Relaxed structures: amorphous SiO2/HfO2 with an oxide layer of 75% Ra and 25% Sc

Each slab has the added oxide between SiO2 below and HfO2 above. Learned potentials melted, quenched and relaxed it. DFT then relaxed only its middle, for up to 12 steps.

A slab (Hf24O105Ra6Sc2Si24), relaxed in r2SCAN:
161
Lattice="10.5 0 0 0 10.5 0 0 0 30" pbc="T T F"
O 3.771 7.743 5.389
O 9.585 5.311 5.492
O 9.465 2.635 5.615
O 9.933 0.17 5.667
O 1.26 6.575 5.666
O 5.697 9.625 5.669
O 1.648 9.165 5.766
O 7.476 1.032 6.03
O 9.752 8.157 6.045
Si 2.315 7.725 6.085
Si 10.224 6.617 6.23
O 6.062 6.858 6.16
Si 5.131 8.196 6.176
Si 9.016 1.282 6.383
O 4.958 1.707 6.366
Si 9.757 3.975 6.42
Si 0.182 9.459 6.383
Si 6.038 0.501 6.492
O 5.662 4.224 6.734
O 0.708 3.971 7.137
Si 4.71 3.021 7.304
O 3.136 3.356 7.332
Si 5.891 5.716 7.334
O 8.655 4.036 7.609
O 2.402 7.455 7.695
O 4.741 8.423 7.746
O 9.818 6.382 7.802
O 9.345 1.273 8.004
O 0.458 9.829 7.958
O 6.136 0.165 8.052
Si 1.774 3.389 8.203
O 4.539 5.926 8.225
O 7.151 5.95 8.323
Si 8.667 5.42 8.443
Si 3.788 7.325 8.502
O 1.317 1.88 8.633
Si 0.189 0.711 8.792
O 5.104 2.772 8.848
O 2.014 4.408 9.394
Si 5.685 10.429 9.578
O 4.038 0.082 9.714
O 9.101 5.069 9.963
O 3.508 7.348 10.118
Si 5.768 2.723 10.299
O 6.795 3.952 10.283
O 6.229 9.127 10.294
O 0.006 0.775 10.416
O 6.394 1.203 10.444
O 1.971 9.158 10.845
Si 1.73 4.734 10.938
O 1.214 6.302 10.948
Si 8.232 4.159 10.993
Si 3.179 10.263 11.067
Si 2.26 7.562 11.197
O 8.721 2.699 11.35
O 0.906 3.38 11.422
O 2.386 1.141 11.55
Si 0.89 1.76 11.603
O 4.809 2.909 11.588
Sc 8.844 0.822 11.743
O 3.037 4.807 11.841
O 4.255 9.869 12.198
O 8.082 5.017 12.343
Sc 6.163 9.018 12.287
O 8.106 9.681 12.39
O 5.405 5.359 12.506
Si 4.309 4.139 12.588
O 2.427 7.606 12.823
O 10.49 1.309 12.852
O 7.043 7.318 13.034
Si 6.855 5.723 13.088
O 10.419 8.229 13.749
O 4.039 3.597 14.03
Si 1.508 8.205 14.104
Hf 8.507 8.642 14.162
Ra 4.005 1.012 14.273
O 6.361 9.494 14.327
O 6.866 5.248 14.641
O 2.122 9.575 14.655
O 9.442 4.905 15.35
O 1.703 7.072 15.293
O 8.705 10.207 15.258
Ra 4.648 7.069 15.716
O 6.369 1.922 15.849
Ra 9.889 2.095 15.767
Si 8.028 5.574 15.773
O 8.147 7.219 15.758
O 1.483 3.812 15.914
Hf 6.756 10.484 16.151
Hf 0.696 5.604 16.253
O 5.03 9.755 16.625
O 7.339 4.914 17.093
O 4.479 4.69 17.232
Hf 6.026 3.275 17.333
Ra 2.482 9.833 17.386
Hf 2.695 3.528 17.513
O 2.136 5.514 17.778
O 10.065 5.767 17.846
O 7.91 10.266 17.817
O 1.45 1.909 17.901
O 4.286 2.149 17.949
O 7.394 2.274 18.392
O 4.572 7.402 18.414
Ra 8.481 7.76 18.637
O 0.935 7.774 18.808
Hf 4.285 5.594 19.275
O 0.278 3.777 19.543
O 5.581 3.991 19.45
Hf 0.896 5.695 19.504
O 0.587 10.324 19.491
Hf 7.645 0.668 19.583
O 2.99 3.948 19.557
Hf 0.815 1.863 19.845
O 6.598 9.405 19.941
Hf 4.37 2.427 20.046
Ra 8.203 4.251 20.003
O 3.224 9.336 19.987
Hf 4.972 8.396 20.16
Hf 1.389 8.792 20.35
O 9.36 1.4 20.471
O 2.662 6.495 20.503
O 5.776 6.519 20.505
O 6.016 1.39 20.558
O 2.657 1.452 20.582
O 9.836 6.422 20.59
O 0.88 2.657 22.208
O 4.386 2.656 22.202
O 7.884 2.658 22.205
O 0.885 7.908 22.218
O 4.387 7.909 22.218
O 7.888 7.911 22.219
O 0.884 0.13 22.405
O 4.385 0.129 22.404
O 7.885 0.13 22.412
O 0.886 5.382 22.406
O 4.386 5.382 22.401
O 7.885 5.385 22.406
Hf 2.635 1.246 22.688
Hf 6.134 1.245 22.69
Hf 9.634 1.248 22.694
Hf 2.636 6.499 22.699
Hf 6.135 6.5 22.698
Hf 9.636 6.5 22.7
Hf 0.884 3.911 23.792
Hf 4.385 3.909 23.786
Hf 7.883 3.909 23.79
Hf 0.884 9.164 23.801
Hf 4.384 9.164 23.801
Hf 7.885 9.162 23.805
O 2.636 2.618 24.157
O 6.133 2.615 24.159
O 9.631 2.617 24.165
O 2.636 5.058 24.22
O 6.132 5.057 24.219
O 9.634 5.058 24.22
O 2.635 7.87 24.172
O 6.136 7.867 24.174
O 9.637 7.87 24.175
O 2.634 10.313 24.222
O 6.131 10.311 24.226
O 9.636 10.313 24.226

A slab (Hf24O105Ra6Sc2Si24), relaxed in r2SCAN:
161
Lattice="10.5 0 0 0 10.5 0 0 0 30" pbc="T T F"
O 0.125 0.099 5.317
O 0.422 7.996 5.374
O 2.744 9.601 5.523
O 8.546 9.056 5.62
O 8.246 1.367 5.741
Si 1.164 9.407 5.782
O 7.656 3.997 5.925
O 8.871 6.288 5.884
Si 9.131 0.048 6.023
Si 9.46 7.758 6.104
O 4.395 0.877 6.473
O 6.388 6.367 6.46
O 4.925 8.612 6.538
Si 7.792 2.586 6.731
Si 7.702 5.45 6.66
Si 3.871 9.848 6.708
O 3.899 6.18 7.181
Si 5.206 7.167 7.221
O 3.931 3.467 7.285
O 6.352 2.299 7.384
O 1.158 9.436 7.394
Si 4.771 2.083 7.516
O 9.624 7.905 7.74
O 9.299 10.493 7.653
O 8.867 2.793 7.942
Si 3.706 4.853 8.116
Si 10.282 9.322 8.2
O 7.91 5.144 8.265
O 3.472 9.816 8.296
O 2.251 5.004 8.815
O 5.641 7.363 8.786
O 4.45 1.598 9.03
Si 8.786 3.986 9.053
O 10.176 4.759 9.375
O 4.785 5.032 9.404
Si 3.449 0.386 9.509
O 10.249 9.2 9.789
Si 1.117 5.376 9.935
O 2.066 1.111 9.988
O 1.192 7.072 9.977
Si 5.4 6.404 10.051
O 8.216 3.196 10.372
O 10.09 1.257 10.556
O 3.7 9.938 10.774
O 4.409 7.35 10.924
Si 0.58 8.29 10.862
O 7.636 0.639 11.148
O 6.678 6.157 11.065
Si 1.003 0.732 11.158
Si 8.712 1.857 11.15
O 1.42 4.776 11.348
O 1.23 9.655 11.596
O 7.892 8.439 11.701
Si 4.372 8.792 11.66
O 5.691 9.626 12.024
O 10.489 7.536 12.139
Si 7.251 9.886 12.099
Si 7.306 7.031 12.305
O 1.088 1.56 12.593
O 9.003 2.258 12.708
O 8.517 6.277 13.098
O 3.722 8.325 13.073
Ra 2.378 4.268 13.415
O 6.211 7.367 13.459
Si 10.312 1.881 13.607
Si 9.941 7.056 13.554
O 7.659 10.24 13.633
O 4.286 5.747 14.067
Si 4.657 7.288 14.052
O 10.096 0.447 14.343
O 9.455 8.416 14.297
O 0.435 6.346 14.526
Si 8.896 9.863 14.604
O 0.059 3.045 14.656
Ra 2.129 9.521 15.078
O 3.769 0.871 15.196
Ra 7.475 4.328 15.203
O 4.423 7.966 15.479
O 2.454 3.454 16.136
O 8.533 9.931 16.135
Sc 3.999 1.967 16.627
O 9.428 5.039 16.607
Hf 0.502 3.624 16.662
O 5.645 3.246 16.84
Ra 3.855 5.579 16.883
O 8.498 2.147 17.038
Ra 6.247 8.92 17.095
O 6.435 6.095 17.236
O 0.766 1.707 17.292
Sc 10.104 6.708 17.332
O 1.177 5.41 17.516
Hf 9.593 0.51 17.583
O 0.353 9.181 17.576
O 5.368 0.834 17.781
Hf 6.734 2.266 18.159
O 2.608 0.133 18.815
O 8.507 7.076 18.8
O 8.011 0.26 18.897
O 2.884 7.277 18.917
O 2.817 3.606 19.011
O 7.67 4.001 19.056
Hf 6.806 5.944 19.103
Hf 1.682 1.823 19.295
O 0.179 3.495 19.308
O 0.453 7.061 19.255
Hf 1.536 8.893 19.311
O 0.008 0.793 19.568
Hf 1.359 5.23 19.569
O 5.674 7.725 19.68
O 5.53 2.494 19.944
O 5.025 5.283 19.959
Ra 5.089 10.434 20.396
Hf 4.016 7.087 20.543
Hf 4.104 3.6 20.608
Hf 8.996 3.854 20.57
Hf 9.397 7.254 20.646
Hf 9.024 0.058 20.688
O 10.498 9.027 20.687
O 10.381 5.387 20.924
O 2.847 8.771 21.022
O 2.68 2.047 21.069
O 8.29 1.976 21.114
O 2.744 5.419 21.086
O 7.899 5.591 21.082
O 7.972 8.892 21.139
O 3.956 0.201 22.753
O 9.208 0.202 22.765
O 3.956 3.708 22.759
O 9.207 3.705 22.766
O 3.955 7.201 22.756
O 9.209 7.199 22.765
O 1.427 3.705 22.946
O 1.429 0.201 22.951
O 6.681 0.202 22.955
O 6.682 3.703 22.956
O 1.426 7.198 22.952
O 6.68 7.203 22.958
Hf 2.545 1.954 23.233
Hf 7.798 1.952 23.246
Hf 2.546 5.452 23.238
Hf 7.798 5.454 23.249
Hf 2.544 8.95 23.235
Hf 7.796 8.953 23.247
Hf 5.206 0.201 24.34
Hf 10.463 0.201 24.346
Hf 5.21 3.702 24.343
Hf 10.464 3.701 24.347
Hf 5.206 7.202 24.344
Hf 10.461 7.199 24.35
O 3.913 1.953 24.707
O 9.168 1.952 24.72
O 3.912 5.461 24.717
O 9.165 5.458 24.726
O 3.913 8.954 24.708
O 9.169 8.954 24.719
O 1.111 1.954 24.763
O 6.355 1.952 24.767
O 1.11 5.447 24.77
O 6.354 5.451 24.771
O 1.111 8.949 24.768
O 6.355 8.953 24.771

A slab (Hf24O105Ra6Sc2Si24), relaxed in r2SCAN:
161
Lattice="10.5 0 0 0 10.5 0 0 0 29" pbc="T T F"
O 7.008 1.477 5.016
O 7.602 4.289 5.049
O 7.91 9.407 5.102
O 3.692 1.853 5.217
O 3.615 4.779 5.317
O 8.846 6.849 5.275
O 2.352 7.379 5.392
O 5.194 10.15 5.42
O 0.074 8.82 5.625
O 2.514 9.981 5.718
Si 6.789 10.482 5.661
Si 7.038 2.917 5.786
Si 9.007 8.393 5.827
Si 7.943 5.652 5.922
Si 3.836 0.393 5.97
Si 3.943 3.288 5.971
Si 2.973 6.073 6.139
Si 1.629 8.667 6.113
O 6.534 6.389 6.234
O 5.534 3.272 6.327
O 1.665 5.462 6.891
O 8.116 2.613 6.952
O 4.109 6.675 7.145
O 2.869 3.189 7.201
O 8.678 5.124 7.286
O 6.96 10.434 7.282
O 8.649 8.45 7.426
O 0.127 3.354 7.504
O 3.984 0.674 7.576
Si 5.672 6.67 7.565
Si 1.584 4.051 7.669
O 1.655 8.47 7.739
Si 9.042 3.619 7.8
Si 7.398 9.168 8.202
O 6.181 8.06 8.261
O 5.913 5.393 8.533
Si 3.656 1.773 8.695
O 1.947 3.974 9.229
O 4.826 2.633 9.276
Si 2.044 8.034 9.263
O 8.831 3.545 9.387
O 2.263 6.451 9.41
O 3.391 8.914 9.465
O 7.636 9.848 9.627
O 2.784 1.013 9.784
O 10.475 5.456 10.124
Si 6.373 5.589 10.13
Si 1.559 5.221 10.248
O 7.952 5.836 10.277
Si 3.539 10.175 10.454
O 5.119 10.381 10.478
Si 9.099 4.679 10.609
O 1.138 8.447 10.575
Si 6.704 0.068 10.759
O 6.794 1.686 10.803
Si 5.519 2.711 10.83
O 5.524 6.768 10.842
O 6.055 4.208 10.877
O 2.096 4.831 11.673
O 3.172 7.353 11.858
O 2.817 9.944 11.876
O 4.439 2.52 11.985
Si 2.023 8.469 12.005
O 9.166 4.122 12.069
O 7.209 9.848 12.081
Si 4.709 6.995 12.251
Sc 3.497 4.153 12.851
O 5.21 8.334 13.003
O 4.738 5.675 13.148
O 1.206 8.381 13.334
Si 6.473 9.256 13.483
Ra 9.651 9.863 13.576
O 7.608 8.363 14.156
O 6.014 0.061 14.261
O 2.537 3.864 14.494
Ra 10.282 4.135 14.583
Ra 3.453 0.667 14.772
O 0.853 0.849 15.117
Ra 6.844 6.706 16.027
Ra 2.019 7.615 16.005
Ra 6.945 1.517 16.189
Sc 3.444 4.133 16.28
O 9.511 5.898 16.337
O 9.525 9.939 16.348
Si 10.42 0.818 16.416
O 9.542 2.21 16.417
O 4.484 2.517 16.455
O 4.142 5.91 16.512
O 3.911 9.333 16.488
O 0.432 0.787 17.979
O 0.293 7.749 18.146
O 5.604 0.675 18.218
O 2.933 4.102 18.221
O 8.212 4.131 18.242
O 0.276 4.174 18.221
O 5.549 7.638 18.232
O 8.23 7.748 18.213
O 5.477 4.227 18.341
Hf 9.607 5.919 18.346
O 3.079 0.744 18.354
O 8.34 0.729 18.415
O 2.989 7.649 18.426
Hf 4.288 9.435 18.436
Hf 9.501 9.376 18.501
Hf 4.382 2.383 18.637
Hf 9.552 2.558 18.632
Hf 4.35 5.982 18.661
Hf 1.732 0.702 19.823
Hf 1.642 4.205 19.819
Hf 6.926 4.224 19.833
Hf 1.596 7.738 19.846
Hf 6.927 7.692 19.828
Hf 6.917 0.636 19.867
O 0.555 5.969 19.932
O 0.493 9.539 19.907
O 0.544 2.403 20.019
O 5.798 9.423 20.004
O 5.837 2.402 20.06
O 5.798 5.976 20.126
O 8.335 5.94 20.171
O 8.338 9.394 20.247
O 3.032 9.469 20.247
O 3.082 2.48 20.274
O 8.345 2.511 20.293
O 3.062 5.853 20.271
O 1.931 0.703 21.944
O 7.181 0.685 21.943
O 1.932 4.197 21.937
O 7.181 4.186 21.938
O 1.931 7.705 21.94
O 7.181 7.689 21.941
O 4.461 0.694 22.136
O 9.711 0.696 22.139
O 4.46 4.194 22.133
O 9.71 4.193 22.139
O 4.46 7.697 22.135
O 9.709 7.698 22.14
Hf 3.345 2.444 22.422
Hf 8.596 2.443 22.424
Hf 3.349 5.945 22.419
Hf 8.598 5.942 22.424
Hf 3.344 9.446 22.426
Hf 8.594 9.445 22.427
Hf 0.681 0.698 23.53
Hf 5.93 0.689 23.527
Hf 0.686 4.196 23.525
Hf 5.933 4.188 23.523
Hf 0.683 7.699 23.527
Hf 5.932 7.689 23.526
O 4.784 2.442 23.95
O 7.226 2.437 23.896
O 1.979 2.452 23.899
O 1.982 5.949 23.891
O 4.788 5.942 23.947
O 7.23 5.933 23.896
O 10.041 5.948 23.95
O 1.977 9.45 23.901
O 7.225 9.434 23.901
O 10.036 2.448 23.955
O 4.783 9.442 23.954
O 10.034 9.45 23.956

A slab (Hf24O105Ra6Sc2Si24), relaxed in r2SCAN:
161
Lattice="10.5 0 0 0 10.5 0 0 0 30" pbc="T T F"
O 0.666 5.363 5.337
O 9.705 2.914 5.419
O 2.442 7.147 5.707
O 10.183 0.298 5.846
O 4.953 0.424 5.778
O 7.594 1.298 5.857
O 0.193 8.203 5.943
O 2.316 9.972 5.944
Si 9.18 1.547 6.196
Si 10.303 4.247 6.152
O 4.221 5.457 6.185
Si 0.956 6.766 6.16
O 5.508 2.968 6.313
O 4.506 8.368 6.405
Si 0.749 9.684 6.409
Si 6.073 1.426 6.46
O 6.653 5.391 6.45
Si 3.874 9.891 6.48
O 9.153 5.271 6.611
Si 3.725 6.947 6.643
Si 5.353 4.503 6.83
O 0.578 3.699 7.474
Si 7.882 5.614 7.456
O 9.308 1.839 7.794
O 0.909 6.389 7.76
O 6.154 0.969 8.025
O 0.769 9.697 8.042
O 3.804 10.355 8.044
O 7.91 7.113 8.106
O 3.369 6.848 8.239
O 5.13 4.514 8.451
Si 10.492 2.656 8.569
O 7.689 4.542 8.677
O 1.204 1.643 8.947
Si 2.011 6.292 8.945
Si 4.909 0.551 8.994
Si 0.888 0.098 9.428
O 2.34 4.791 9.473
O 4.133 1.732 9.745
Si 6.235 4.483 9.706
O 9.889 3.512 9.769
Si 7.733 7.047 9.758
O 6.509 6.06 10.237
O 5.38 10.073 10.166
O 1.755 7.197 10.273
O 10.004 10.389 10.291
O 7.269 8.423 10.404
O 2.129 0.08 10.515
O 9.113 6.657 10.551
O 7.178 3.51 10.761
O 4.798 4.248 10.769
Si 3.173 4.266 10.77
Si 3.065 1.382 10.932
Si 8.8 3.404 10.941
O 2.464 2.871 11.223
Si 6.399 9.477 11.243
O 9.112 1.972 11.612
O 7.545 0.013 11.734
Si 9.195 0.325 11.667
Si 2.024 6.802 11.833
O 2.851 5.399 11.94
O 9.254 4.532 12.05
Si 9.509 6.157 12.048
O 3.837 0.945 12.27
O 0.534 6.588 12.453
O 5.483 8.833 12.464
O 2.957 7.906 12.576
Ra 5.724 5.742 12.839
O 9.79 10.405 13.063
O 8.578 6.726 13.238
Si 4.192 8.527 13.505
Si 3.688 0.97 13.891
Ra 7.94 2.186 14.166
O 2.159 1.459 14.287
O 3.598 9.824 14.28
O 5.028 1.581 14.561
O 4.716 7.533 14.638
O 7.081 4.68 14.714
Hf 8.547 5.971 15.119
Ra 0.596 9.266 15.131
O 9.801 4.353 15.514
O 2.161 7.126 15.527
O 2.27 4.143 15.607
Hf 1.433 2.405 15.926
O 10.09 6.911 16.103
O 7.393 7.159 16.244
Ra 5.079 3.708 16.303
Hf 1.093 5.614 16.386
O 7.382 2.333 16.639
O 10.169 1.647 16.662
Sc 3.675 7.433 16.676
Ra 5.827 0.142 16.925
O 2.81 1.535 16.961
Sc 8.98 3.349 17.175
O 5.001 6.08 17.641
O 3.476 9.113 17.848
O 2.39 6.196 17.892
O 0.499 4.264 17.951
Hf 6.953 6.684 18.038
O 0.677 9.856 17.962
O 7.687 4.763 18.148
O 8.111 10.176 18.194
Hf 2.374 0.309 18.555
Hf 9.765 0.648 18.627
O 6.028 8.393 18.709
O 4.121 3.483 18.814
O 4.28 0.769 19.243
O 9.189 2.586 19.158
Hf 3.733 5.452 19.209
O 8.366 7.364 19.349
O 1.121 1.679 19.435
O 6.614 2.2 19.841
Ra 0.647 7.557 19.782
Hf 0.573 3.59 19.855
Hf 4.352 9.025 19.931
Hf 7.695 9.131 19.889
Hf 7.675 3.869 20.007
O 3.796 7.175 20.082
Hf 4.778 2.402 20.252
O 2.194 4.749 20.41
O 2.508 9.824 20.41
O 9.452 10.118 20.406
O 9.523 4.744 20.535
O 5.886 4.768 20.457
O 6.016 9.989 20.623
O 7.73 3.498 22.149
O 0.737 8.747 22.137
O 4.232 8.745 22.148
O 7.731 8.747 22.14
O 0.729 3.496 22.155
O 4.232 3.494 22.15
O 0.735 0.776 22.334
O 4.236 0.772 22.346
O 7.733 0.775 22.341
O 0.737 6.021 22.339
O 4.234 6.021 22.34
O 7.734 6.025 22.338
Hf 2.485 4.906 22.633
Hf 5.984 4.907 22.629
Hf 9.483 4.91 22.634
Hf 2.484 10.158 22.625
Hf 5.985 10.159 22.631
Hf 9.484 10.162 22.619
Hf 0.733 2.241 23.735
Hf 4.235 2.244 23.735
Hf 7.734 2.246 23.733
Hf 0.737 7.498 23.723
Hf 4.236 7.492 23.73
Hf 7.735 7.497 23.726
O 2.484 3.538 24.109
O 5.982 3.538 24.104
O 9.477 3.542 24.111
O 2.479 8.79 24.1
O 5.987 8.787 24.103
O 9.485 8.793 24.09
O 2.48 1.096 24.154
O 5.987 1.096 24.162
O 9.486 1.098 24.151
O 2.487 6.348 24.155
O 5.985 6.346 24.154
O 9.486 6.353 24.153

A slab (Hf24O105Ra6Sc2Si24), relaxed in r2SCAN:
161
Lattice="10.5 0 0 0 10.5 0 0 0 30" pbc="T T F"
O 9.567 7.525 5.219
O 6.724 8.22 5.198
O 1.742 6.793 5.675
O 4.538 7.1 5.718
Si 8.147 7.855 5.987
Si 5.357 8.448 6.136
Si 0.199 6.823 6.197
O 7.968 3.675 6.367
O 10.166 5.298 6.447
Si 3.17 6.574 6.447
O 4.016 9.436 6.478
O 5.403 3.307 6.647
O 6.979 1.038 6.66
O 3.407 5.007 6.699
O 7.877 6.436 6.832
O 8.493 9.266 6.769
Si 6.842 2.643 6.995
Si 8.683 5.002 7.053
O 6.141 8.973 7.493
Si 7.304 10.127 7.48
Si 4.506 4.257 7.614
O 0.11 7.643 7.599
O 3.148 7.397 7.852
Si 3.329 9.028 7.926
O 1.824 9.548 8.176
O 5.345 5.358 8.528
O 6.963 2.756 8.605
O 3.683 3.305 8.625
O 8.854 4.557 8.626
Si 0.592 8.653 8.763
O 7.638 0.006 9.007
O 4.172 9.455 9.242
O 10.077 9.801 9.246
O 9.391 1.949 9.253
Si 8.356 3.186 9.364
O 1.764 5.228 9.527
Si 2.721 3.924 9.798
O 1.166 7.811 9.985
Si 9.714 0.613 10.121
O 8.485 8.079 10.073
Si 5.088 5.452 10.153
O 1.727 2.876 10.436
O 4.426 6.9 10.368
Si 7.575 9.437 10.37
O 2.629 0.474 10.616
Si 1.144 6.319 10.574
O 3.928 4.434 10.789
Si 3.973 10.088 10.771
O 8.211 3.338 10.952
O 6.378 5.1 11.017
O 10.098 6.057 10.982
O 8.53 0.063 11.141
O 6.383 8.964 11.304
O 0.234 0.971 11.355
Si 1.769 1.578 11.421
Si 9.034 7.255 11.38
O 4.998 0.596 11.572
Si 3.624 7.255 11.74
O 2.188 6.449 11.837
O 3.49 8.869 11.783
Si 7.124 3.982 11.951
O 5.959 2.9 12.306
O 7.8 6.826 12.258
O 9.871 8.277 12.378
Si 5.725 1.343 12.88
O 2.271 1.965 12.856
O 4.54 6.71 12.933
Sc 9.179 0.257 13.23
O 7.859 4.433 13.29
Hf 6.268 7.78 13.265
O 7.159 0.789 13.412
Ra 3.729 3.991 13.637
Si 9.568 8.042 14.009
O 4.79 1.503 14.172
O 8.171 8.944 14.208
O 5.316 9.122 14.322
O 10.21 1.15 14.393
O 9.355 6.483 14.456
Ra 2.646 10.212 14.537
Si 8.032 5.45 14.592
O 6.698 6.383 14.661
O 0.312 8.706 14.72
Sc 6.679 10.216 15.279
O 8.273 4.557 15.875
O 3.365 7.05 16.647
O 7.478 0.753 16.734
Ra 9.686 2.417 16.678
Ra 0.567 7.349 16.97
O 6.381 8.895 16.978
O 3.41 9.968 17.233
Hf 4.543 8.279 17.559
O 0.689 4.451 17.756
O 9.561 9.438 18.044
Ra 6.925 5.015 18.114
Ra 3.22 4.787 18.261
Hf 7.69 9.965 18.273
O 4.669 1.678 18.948
O 5.052 6.756 18.896
O 8.918 6.47 19.038
Hf 3.296 0.23 19.108
O 1.478 1.349 19.105
O 8.83 3.61 19.074
O 1.442 6.378 19.308
O 8.645 0.929 19.36
Hf 10.3 4.995 19.443
O 4.513 9.183 19.538
O 1.771 9.262 19.612
Hf 10.498 10.385 19.672
O 7.175 8.758 19.902
O 6.619 3.568 20.419
O 3.311 3.565 20.62
Hf 8.363 2.444 20.698
Hf 8.539 7.507 20.737
Hf 5.199 7.639 20.679
Hf 5.091 2.384 20.78
Hf 1.459 7.626 20.797
O 10.104 8.835 20.845
Hf 1.678 2.456 20.888
O 0.119 3.652 20.879
O 3.292 0.977 21.219
O 3.365 6.905 21.211
O 10.388 1.106 21.285
O 6.766 1.194 21.293
O 10.3 6.333 21.282
O 6.813 6.498 21.257
O 1.563 2.329 22.917
O 5.074 2.33 22.914
O 8.568 2.336 22.914
O 1.571 7.579 22.909
O 5.066 7.581 22.912
O 8.567 7.584 22.909
O 1.569 5.049 23.105
O 5.067 5.052 23.102
O 8.568 5.056 23.109
O 1.566 10.302 23.106
O 5.067 10.303 23.111
O 8.566 10.307 23.105
Hf 3.317 0.916 23.397
Hf 6.817 0.922 23.399
Hf 10.316 0.921 23.398
Hf 3.318 6.167 23.392
Hf 6.817 6.17 23.392
Hf 10.319 6.168 23.392
Hf 1.567 3.582 24.5
Hf 5.068 3.584 24.496
Hf 8.567 3.583 24.501
Hf 1.566 8.829 24.495
Hf 5.066 8.831 24.498
Hf 8.566 8.834 24.494
O 3.319 2.287 24.866
O 6.821 2.289 24.874
O 10.315 2.288 24.875
O 3.318 4.729 24.922
O 6.815 4.732 24.921
O 10.318 4.731 24.924
O 3.317 7.535 24.867
O 6.816 7.538 24.866
O 10.319 7.537 24.863
O 3.314 9.977 24.925
O 6.817 9.98 24.924
O 10.315 9.979 24.922

A slab (Hf24O105Ra6Sc2Si24), relaxed in r2SCAN:
161
Lattice="10.5 0 0 0 10.5 0 0 0 30" pbc="T T F"
O 8.241 4.316 5.349
O 5.349 4.508 5.482
O 0.232 5.026 5.469
O 10.277 2.437 5.871
O 2.716 5.594 5.883
O 0.695 7.567 5.939
Si 9.689 3.949 6.055
O 0.072 10.287 6.117
Si 6.854 4.629 6.164
O 8.18 1.117 6.311
Si 1.188 6.043 6.286
O 2.595 9.152 6.298
Si 3.985 4.705 6.408
O 5.634 1.477 6.531
O 3.477 3.138 6.646
Si 0.996 9.025 6.606
Si 9.772 1.103 6.669
O 6.851 6.189 6.674
O 5.046 8.304 7.111
Si 7.044 1.832 7.226
Si 4.295 1.884 7.343
O 6.988 3.467 7.316
Si 3.743 9.258 7.447
Si 5.669 6.847 7.613
O 3.729 0.395 7.661
O 9.613 4.097 7.682
O 4.532 5.652 7.658
O 0.929 5.877 7.897
O 0.747 9.041 8.216
O 9.845 1.242 8.321
O 7.288 1.22 8.722
O 4.702 2.615 8.728
Si 10.188 5.199 8.721
O 3.22 8.6 8.84
O 8.946 6.193 9.005
O 6.398 7.083 9.038
Si 8.724 1.559 9.446
Si 1.716 8.413 9.461
O 8.824 3.083 10.041
O 3.06 4.404 10.036
O 0.454 4.632 10.008
Si 7.658 6.569 9.973
Si 4.1 3.184 10.118
O 1.857 6.877 10.078
Si 1.812 5.332 10.565
O 8.804 0.665 10.805
O 1.227 9.239 10.773
O 7.488 5.162 10.868
O 3.655 1.817 11.008
O 5.384 3.408 11.113
O 7.879 7.692 11.075
O 6.24 0.804 11.304
Si 8.372 3.902 11.39
Si 5.145 1.907 11.773
Si 7.715 1.061 11.933
O 1.661 5.181 12.176
O 7.716 2.685 12.302
O 10.38 7.358 12.272
Si 0.723 8.694 12.256
O 9.485 4.606 12.379
Sc 8.463 7.051 12.821
O 10.381 9.963 12.94
Si 0.464 4.428 13.163
O 2.034 8.516 13.194
O 5.059 1.74 13.346
O 7.918 0.354 13.363
Ra 2.318 0.834 13.469
O 0.899 2.949 13.473
O 4.098 6.043 13.523
O 6.909 6.287 13.804
Sc 2.245 6.633 13.867
Si 9.165 9.987 14.05
Si 5.461 5.795 14.335
O 8.645 8.488 14.317
O 0.583 5.424 14.432
O 5.679 4.213 14.659
Hf 6.31 2.38 14.857
O 9.576 0.225 15.414
O 8.238 2.963 15.363
O 5.279 6.615 15.779
O 2.558 6.859 15.85
O 2.057 0.627 16.049
O 4.706 1.864 16.037
Ra 2.286 3.661 16.421
O 6.965 1.158 16.453
Ra 8.169 5.324 16.487
O 4.206 8.852 16.489
Si 3.963 7.229 16.583
Hf 8.925 1.683 16.819
Ra 6.976 8.933 16.862
Hf 3.624 0.26 17.099
Ra 0.526 9.01 17.168
O 5.69 4.198 17.413
O 10.463 2.743 17.675
Hf 5.788 2.224 17.908
O 8.924 0.018 18.121
O 3.924 6.533 18.061
O 3.645 2.152 18.283
O 5.411 0.151 18.353
O 7.881 2.76 18.378
O 6.705 6.747 18.44
O 9.436 6.862 18.439
O 2.715 9.825 18.568
Hf 5.433 5.328 19.027
O 1.875 4.119 19.28
Hf 0.225 3.025 19.644
O 5.573 3.136 19.748
O 7.21 8.877 19.831
O 0.474 9.864 19.836
Hf 8.164 6.893 19.915
Ra 1.848 6.683 20.006
Hf 3.431 3.009 20.149
Hf 8.906 10.182 20.11
Hf 5.627 10.088 20.246
O 7.085 5.093 20.278
O 7.048 1.035 20.43
O 1.7 1.79 20.353
Hf 7.591 3.07 20.383
Hf 2.264 10.38 20.388
O 9.593 4.442 20.534
O 4.081 4.949 20.634
O 9.475 1.645 20.678
O 4.142 8.761 20.739
O 4.162 1.122 20.79
O 9.409 8.277 20.838
O 2.919 3.139 22.392
O 8.168 3.132 22.392
O 2.918 6.633 22.392
O 8.167 6.636 22.392
O 2.917 10.132 22.391
O 8.167 10.135 22.393
O 0.198 3.133 22.588
O 5.447 3.134 22.59
O 0.196 6.629 22.589
O 5.446 6.635 22.587
O 0.194 10.132 22.588
O 5.447 10.134 22.589
Hf 4.335 1.383 22.873
Hf 9.583 1.383 22.875
Hf 4.333 4.884 22.875
Hf 9.583 4.881 22.875
Hf 4.333 8.385 22.874
Hf 9.582 8.381 22.874
Hf 1.671 3.133 23.978
Hf 6.92 3.133 23.979
Hf 1.67 6.63 23.978
Hf 6.919 6.634 23.977
Hf 1.669 10.131 23.976
Hf 6.921 10.133 23.979
O 2.967 1.385 24.343
O 8.217 1.386 24.35
O 8.214 4.884 24.347
O 2.967 8.383 24.349
O 0.525 1.383 24.401
O 5.775 1.383 24.404
O 0.524 4.881 24.405
O 2.966 4.886 24.35
O 5.773 4.885 24.402
O 0.526 8.381 24.399
O 5.776 8.386 24.401
O 8.218 8.384 24.35
